Relaxed structures from a DFT study of Pd8Al21 (I41/a)

They can include metastable forms and reference structures, such as a clean host or a free molecule. Learned potentials proposed many of the starting structures, and made any amorphous part.

A crystal (Pd8Al21), relaxed in rev-vdW-DF2:
{"group": "I4_1/a", "origin": 2, "cell": {"a": 13.041, "c": 10.753}, "sites": [["Al", "4a", 0, 0.25, 0.125], ["Al", "16f", 0.0092, 0.0322, 0.1453], ["Al", "16f", 0.0534, 0.3395, 0.7253], ["Al", "16f", 0.0717, 0.3434, 0.3517], ["Al", "16f", 0.0871, 0.0023, 0.4263], ["Al", "16f", 0.2103, 0.4675, 0.1502], ["Pd", "16f", 0.0928, 0.3807, 0.9699], ["Pd", "16f", 0.0999, 0.0356, 0.6674]]}
